Relaxed structures: P3121 GeO2(10-10) on R3m MoS2(0001)

2 cells of GeO2(10-10) on 6 of MoS2(0001), with [0001] along [10-10]; the film is strained by −2.6% and −3.3% in the plane and +2.7% along its normal. The learned potential PET-MAD placed the film on the substrate, for up to three pairs of terminations. DFT then relaxed up to 6 Å on each side of the interface, with the rest of the substrate held and the rest of the film rigid, and the same atoms of each slab alone.

The interface (30 Ge, 24 Mo, 60 O and 48 S atoms), relaxed in r2SCAN+rVV10:
162
Lattice="0 5.5037 0 -9.5327 0 0 0 0 60.48" pbc="T T F"
S -7.946 0.926 7.11
S -4.768 0.926 7.11
S -1.591 0.926 7.11
S -6.357 3.678 7.11
S -3.18 3.678 7.11
S -0.002 3.678 7.11
Mo -6.358 0.008 8.665
Mo -3.18 0.008 8.665
Mo -0.003 0.008 8.665
Mo -7.946 2.76 8.665
Mo -4.769 2.76 8.665
Mo -1.591 2.76 8.665
S -7.946 0.927 10.218
S -4.768 0.927 10.218
S -1.591 0.927 10.218
S -6.357 3.679 10.218
S -3.179 3.679 10.218
S -0.002 3.679 10.218
S -6.355 0 13.253
S -3.178 0 13.253
S 0 0 13.253
S -7.944 2.752 13.253
S -4.766 2.752 13.253
S -1.589 2.752 13.253
Mo -6.355 1.835 14.808
Mo -3.178 1.835 14.808
Mo 0 1.835 14.808
Mo -7.944 4.586 14.808
Mo -4.766 4.586 14.808
Mo -1.589 4.586 14.808
S -6.355 0 16.363
S -3.178 0 16.363
S 0 0 16.363
S -7.944 2.752 16.363
S -4.766 2.752 16.363
S -1.589 2.752 16.363
S -6.355 1.835 19.456
S -3.178 1.835 19.456
S 0 1.835 19.456
S -7.944 4.586 19.456
S -4.766 4.586 19.456
S -1.589 4.586 19.456
Mo -7.944 0.917 21.01
Mo -4.766 0.917 21.01
Mo -1.589 0.917 21.01
Mo -6.355 3.669 21.01
Mo -3.178 3.669 21.01
Mo 0 3.669 21.01
S -6.355 1.835 22.565
S -3.178 1.835 22.565
S 0 1.835 22.565
S -7.944 4.586 22.565
S -4.766 4.586 22.565
S -1.589 4.586 22.565
S -7.957 1.031 25.633
S -4.795 1.029 25.642
S -1.617 1.038 25.628
S -6.384 3.781 25.64
S -0.02 3.782 25.622
S -3.215 3.788 25.658
Mo -6.38 0.11 27.198
Mo -3.205 0.137 27.201
Mo -0.018 0.116 27.172
Mo -7.973 2.866 27.188
Mo -4.817 2.853 27.2
Mo -1.597 2.871 27.185
S -1.586 1.051 28.715
S -3.219 3.78 28.716
S -0.017 3.8 28.737
S -7.973 1.031 28.751
S -4.802 1.029 28.767
S -6.402 3.779 28.756
O -2.068 5.081 31.085
Ge -3.119 3.736 31.259
O -2.774 2.083 31.404
O -0.153 2.358 31.434
O -4.702 4.375 31.568
Ge -1.177 0.936 31.896
O -9.252 5.292 32.024
O -7.228 3.432 32.284
Ge -8.97 3.628 32.453
Ge -5.817 4.201 32.937
O -6.218 0.324 33.505
O -1.661 0.993 33.58
O -4.962 2.993 33.91
O -9.353 3.162 34.123
Ge -5.434 1.444 34.633
Ge -0.52 1.651 34.702
O -8.846 0.44 35.06
O -4.08 0.424 35.065
O -6.269 2.039 36.068
O -1.463 2.065 36.102
O -6.69 4.845 36.357
O -1.908 4.866 36.385
Ge -8.345 5.351 36.612
Ge -3.559 5.355 36.618
Ge -5.957 3.45 37.106
Ge -1.191 3.45 37.106
O -9.066 3.916 37.33
O -4.3 3.916 37.33
O -8.553 1.189 37.698
O -3.787 1.189 37.698
O -6.555 3.017 38.68
O -1.788 3.017 38.68
Ge -7.562 1.642 39.054
Ge -2.796 1.642 39.054
O -6.547 0.272 39.426
O -1.781 0.272 39.426
O -8.556 2.092 40.41
O -3.789 2.092 40.41
O -9.067 4.868 40.775
O -4.3 4.868 40.775
Ge -5.957 5.335 41.001
Ge -1.191 5.335 41.001
Ge -8.341 3.45 41.49
Ge -3.574 3.45 41.49
O -6.683 3.916 41.714
O -1.917 3.916 41.714
O -6.17 1.189 42.082
O -1.403 1.189 42.082
O -8.938 3.017 43.063
O -4.172 3.017 43.063
Ge -5.179 1.642 43.438
Ge -0.413 1.642 43.438
O -8.93 0.272 43.809
O -4.164 0.272 43.809
O -6.172 2.092 44.794
O -1.406 2.092 44.794
O -6.684 4.868 45.159
O -1.917 4.868 45.159
Ge -8.34 5.335 45.384
Ge -3.574 5.335 45.384
Ge -5.957 3.45 45.873
Ge -1.191 3.45 45.873
O -9.066 3.916 46.097
O -4.3 3.916 46.097
O -8.553 1.189 46.465
O -3.787 1.189 46.465
O -6.557 3.012 47.444
O -1.791 3.012 47.444
Ge -7.592 1.665 47.832
Ge -2.825 1.665 47.832
O -6.591 0.304 48.289
O -1.825 0.304 48.289
O -8.693 2.144 49.096
O -3.926 2.144 49.096
O -9.107 4.922 49.844
O -4.341 4.922 49.844
Ge -6.051 5.297 49.857
Ge -1.284 5.297 49.857
Ge -8.419 3.377 50.303
Ge -3.652 3.377 50.303
O -6.731 3.79 50.409
O -1.964 3.79 50.409
O -6.265 1.087 51.023
O -1.499 1.087 51.023
O -8.955 2.805 51.854
O -4.189 2.805 51.854
Ge -5.046 1.353 52.27
Ge -0.28 1.353 52.27
O -9.531 0.408 53.553
O -4.764 0.408 53.553

The strained slab of P3121 GeO2(10-10) alone (30 Ge and 60 O atoms), relaxed in r2SCAN+rVV10:
90
Lattice="0 5.5037 0 -9.5327 0 0 0 0 35.84" pbc="T T F"
O -0.309 2.571 6.883
O -0.542 5.396 6.875
O -3.1 1.798 7.024
O -4.76 4.4 7.049
Ge -1.407 1.315 7.409
O -7.719 4.137 7.582
Ge -3.549 3.325 7.823
Ge -0.133 3.999 7.885
Ge -6.163 4.524 8.124
O -2.131 4.008 8.47
O -6.246 0.546 9.004
O -4.983 3.058 9.077
O -1.483 1.168 9.151
O -9.272 3.511 9.575
Ge -5.389 1.611 10.098
Ge -0.402 2.009 10.189
O -3.996 0.673 10.537
O -8.686 0.826 10.547
O -6.146 2.416 11.461
O -1.349 2.37 11.607
O -6.558 5.184 11.865
O -1.768 5.198 11.886
Ge -8.229 0.168 12.08
Ge -3.421 0.164 12.098
Ge -5.829 3.765 12.582
Ge -1.063 3.765 12.582
O -8.938 4.232 12.806
O -4.172 4.232 12.806
O -8.425 1.504 13.174
O -3.659 1.504 13.174
O -6.427 3.333 14.155
O -1.66 3.333 14.155
Ge -7.434 1.958 14.53
Ge -2.668 1.958 14.53
O -6.419 0.588 14.901
O -1.653 0.588 14.901
O -8.427 2.408 15.886
O -3.661 2.408 15.886
O -8.938 5.183 16.25
O -4.172 5.183 16.25
Ge -5.829 0.147 16.476
Ge -1.062 0.147 16.476
Ge -8.213 3.765 16.965
Ge -3.446 3.765 16.965
O -6.555 4.232 17.189
O -1.789 4.232 17.189
O -6.042 1.504 17.557
O -1.275 1.504 17.557
O -8.81 3.333 18.539
O -4.043 3.333 18.539
Ge -5.051 1.958 18.913
Ge -0.284 1.958 18.913
O -8.802 0.588 19.285
O -4.036 0.588 19.285
O -6.044 2.408 20.269
O -1.278 2.408 20.269
O -6.555 5.183 20.634
O -1.789 5.183 20.634
Ge -8.212 0.147 20.86
Ge -3.446 0.147 20.86
Ge -5.829 3.765 21.349
Ge -1.063 3.765 21.349
O -8.938 4.232 21.573
O -4.172 4.232 21.573
O -8.425 1.504 21.941
O -3.659 1.504 21.941
O -6.429 3.328 22.919
O -1.663 3.328 22.919
Ge -7.463 1.981 23.307
Ge -2.697 1.981 23.307
O -6.463 0.619 23.764
O -1.697 0.619 23.764
O -8.565 2.46 24.572
O -3.798 2.46 24.572
Ge -5.923 0.109 25.332
Ge -1.156 0.109 25.332
O -8.979 5.238 25.32
O -4.213 5.238 25.32
Ge -8.29 3.692 25.778
Ge -3.524 3.692 25.778
O -6.603 4.106 25.885
O -1.836 4.106 25.885
O -6.137 1.403 26.499
O -1.371 1.403 26.499
O -8.827 3.12 27.33
O -4.061 3.12 27.33
Ge -4.918 1.669 27.746
Ge -0.152 1.669 27.746
O -9.403 0.724 29.029
O -4.636 0.724 29.029

The interface (30 Ge, 24 Mo, 60 O and 48 S atoms), relaxed in r2SCAN+rVV10:
162
Lattice="0 5.5037 0 -9.5327 0 0 0 0 57.6" pbc="T T F"
S -7.946 0.926 6.546
S -4.768 0.926 6.546
S -1.591 0.926 6.546
S -6.357 3.678 6.546
S -3.18 3.678 6.546
S -0.002 3.678 6.546
Mo -6.358 0.008 8.1
Mo -3.18 0.008 8.1
Mo -0.003 0.008 8.1
Mo -7.946 2.76 8.1
Mo -4.769 2.76 8.1
Mo -1.591 2.76 8.1
S -7.946 0.927 9.654
S -4.768 0.927 9.654
S -1.591 0.927 9.654
S -6.357 3.679 9.654
S -3.179 3.679 9.654
S -0.002 3.679 9.654
S -6.355 0 12.689
S -3.178 0 12.689
S 0 0 12.689
S -7.944 2.752 12.689
S -4.766 2.752 12.689
S -1.589 2.752 12.689
Mo -6.355 1.835 14.243
Mo -3.178 1.835 14.243
Mo 0 1.835 14.243
Mo -7.944 4.586 14.243
Mo -4.766 4.586 14.243
Mo -1.589 4.586 14.243
S -6.355 0 15.798
S -3.178 0 15.798
S 0 0 15.798
S -7.944 2.752 15.798
S -4.766 2.752 15.798
S -1.589 2.752 15.798
S -6.355 1.835 18.892
S -3.178 1.835 18.892
S 0 1.835 18.892
S -7.944 4.586 18.892
S -4.766 4.586 18.892
S -1.589 4.586 18.892
Mo -7.944 0.917 20.446
Mo -4.766 0.917 20.446
Mo -1.589 0.917 20.446
Mo -6.355 3.669 20.446
Mo -3.178 3.669 20.446
Mo 0 3.669 20.446
S -6.355 1.835 22.001
S -3.178 1.835 22.001
S 0 1.835 22.001
S -7.944 4.586 22.001
S -4.766 4.586 22.001
S -1.589 4.586 22.001
S -4.736 0.922 25.044
S -6.326 3.672 25.047
S -3.145 3.675 25.044
S -7.913 0.921 25.051
S -1.554 0.919 25.05
S -9.499 3.673 25.052
Mo -9.5 0.002 26.607
Mo -6.322 0.002 26.597
Mo -3.147 0.007 26.599
Mo -7.909 2.755 26.606
Mo -4.736 2.758 26.597
Mo -1.558 2.753 26.599
S -7.902 0.918 28.148
S -4.739 0.927 28.146
S -3.143 3.678 28.142
S -1.559 0.921 28.165
S -9.507 3.668 28.154
S -6.319 3.675 28.164
O -3.514 2.301 30.948
O -8.264 2.365 30.933
O -8.848 5.104 30.91
O -4.057 5.056 30.917
Ge -8.152 0.88 31.846
Ge -9.009 3.654 31.847
Ge -3.392 0.828 31.881
Ge -4.232 3.609 31.852
O -5.87 3.175 32.246
O -1.11 3.18 32.216
O -6.533 0.507 32.34
O -1.762 0.499 32.369
Ge -5.82 1.761 33.321
Ge -1.044 1.779 33.308
O -8.911 1.289 33.408
O -4.16 1.253 33.434
O -8.368 4.097 33.428
O -3.581 4.076 33.422
O -6.481 2.319 34.814
O -1.695 2.326 34.81
Ge -7.522 3.741 34.887
Ge -2.748 3.738 34.893
O -6.538 5.139 35.233
O -1.776 5.142 35.235
O -8.592 3.385 36.223
O -3.826 3.385 36.223
O -9.103 0.609 36.588
O -4.337 0.609 36.588
Ge -5.993 0.141 36.814
Ge -1.227 0.141 36.814
Ge -8.377 2.027 37.303
Ge -3.611 2.027 37.303
O -6.72 1.56 37.527
O -1.953 1.56 37.527
O -6.206 4.288 37.895
O -1.44 4.288 37.895
O -8.975 2.459 38.877
O -4.208 2.459 38.877
Ge -5.215 3.834 39.251
Ge -0.449 3.834 39.251
O -8.967 5.204 39.622
O -4.2 5.204 39.622
O -6.209 3.385 40.607
O -1.443 3.385 40.607
O -6.72 0.609 40.972
O -1.954 0.609 40.972
Ge -8.377 0.141 41.197
Ge -3.61 0.141 41.197
Ge -5.994 2.027 41.686
Ge -1.228 2.027 41.686
O -9.103 1.56 41.91
O -4.337 1.56 41.91
O -8.589 4.288 42.279
O -3.823 4.288 42.279
O -6.591 2.459 43.26
O -1.825 2.459 43.26
Ge -7.599 3.834 43.635
Ge -2.832 3.834 43.635
O -6.583 5.204 44.006
O -1.817 5.204 44.006
O -8.592 3.385 44.99
O -3.826 3.385 44.99
O -9.103 0.609 45.355
O -4.337 0.609 45.355
Ge -5.993 0.141 45.581
Ge -1.227 0.141 45.581
Ge -8.37 2.037 46.067
Ge -3.604 2.037 46.067
O -6.711 1.565 46.287
O -1.945 1.565 46.287
O -6.278 4.292 46.657
O -1.511 4.292 46.657
O -8.923 2.562 47.626
O -4.157 2.562 47.626
Ge -5.308 3.809 48.025
Ge -0.542 3.809 48.025
O -9.396 5.302 48.63
O -4.629 5.302 48.63
O -6.416 2.945 49.113
O -1.649 2.945 49.113
O -7.046 0.31 50.093
O -2.279 0.31 50.093
Ge -5.98 1.645 50.121
Ge -1.214 1.645 50.121
Ge -8.666 5.142 50.292
Ge -3.9 5.142 50.292
O -8.863 3.577 50.814
O -4.097 3.577 50.814
O -9.44 1.079 51.057
O -4.674 1.079 51.057

The strained slab of P3121 GeO2(10-10) alone (30 Ge and 60 O atoms), relaxed in r2SCAN+rVV10:
90
Lattice="0 5.5037 0 -9.5327 0 0 0 0 33.6" pbc="T T F"
O -8.276 2.359 6.735
O -3.508 2.36 6.735
O -8.826 5.101 6.715
O -4.059 5.102 6.714
Ge -8.162 0.884 7.663
Ge -3.395 0.885 7.663
Ge -8.986 3.659 7.661
Ge -4.219 3.659 7.661
O -5.86 3.213 8.039
O -1.095 3.213 8.039
O -6.538 0.537 8.162
O -1.771 0.537 8.162
Ge -5.818 1.805 9.117
Ge -1.052 1.804 9.118
O -8.925 1.291 9.221
O -4.16 1.291 9.22
O -8.346 4.097 9.242
O -3.579 4.097 9.242
O -6.469 2.341 10.623
O -1.702 2.341 10.623
Ge -7.516 3.757 10.716
Ge -2.749 3.757 10.716
O -6.544 5.159 11.067
O -1.777 5.158 11.067
O -8.583 3.396 12.052
O -3.817 3.396 12.052
O -9.094 0.62 12.417
O -4.328 0.62 12.417
Ge -5.984 0.153 12.643
Ge -1.218 0.153 12.643
Ge -8.368 2.038 13.132
Ge -3.602 2.038 13.132
O -6.711 1.572 13.356
O -1.944 1.572 13.356
O -6.197 4.299 13.724
O -1.431 4.299 13.724
O -8.966 2.471 14.706
O -4.199 2.471 14.706
Ge -5.206 3.846 15.08
Ge -0.44 3.846 15.08
O -8.958 5.216 15.451
O -4.191 5.216 15.451
O -6.2 3.396 16.436
O -1.433 3.396 16.436
O -6.711 0.62 16.801
O -1.945 0.62 16.801
Ge -8.367 0.153 17.026
Ge -3.601 0.153 17.026
Ge -5.985 2.038 17.515
Ge -1.219 2.038 17.515
O -9.094 1.572 17.739
O -4.328 1.572 17.739
O -8.58 4.299 18.108
O -3.814 4.299 18.108
O -6.582 2.471 19.089
O -1.816 2.471 19.089
Ge -7.59 3.846 19.464
Ge -2.823 3.846 19.464
O -6.574 5.216 19.835
O -1.808 5.216 19.835
O -8.583 3.396 20.819
O -3.817 3.396 20.819
O -9.094 0.62 21.184
O -4.328 0.62 21.184
Ge -5.984 0.153 21.41
Ge -1.218 0.153 21.41
Ge -8.361 2.049 21.895
Ge -3.595 2.049 21.895
O -6.702 1.577 22.116
O -1.936 1.577 22.116
O -6.269 4.304 22.485
O -1.502 4.304 22.485
O -8.914 2.574 23.455
O -4.148 2.574 23.455
Ge -5.299 3.821 23.854
Ge -0.533 3.821 23.854
O -9.387 5.313 24.458
O -4.62 5.313 24.458
O -6.407 2.957 24.942
O -1.64 2.957 24.942
O -7.037 0.322 25.922
O -2.27 0.322 25.922
Ge -5.971 1.657 25.95
Ge -1.205 1.657 25.95
Ge -8.657 5.154 26.121
Ge -3.891 5.154 26.121
O -8.854 3.589 26.643
O -4.088 3.589 26.643
O -9.431 1.091 26.886
O -4.665 1.091 26.886
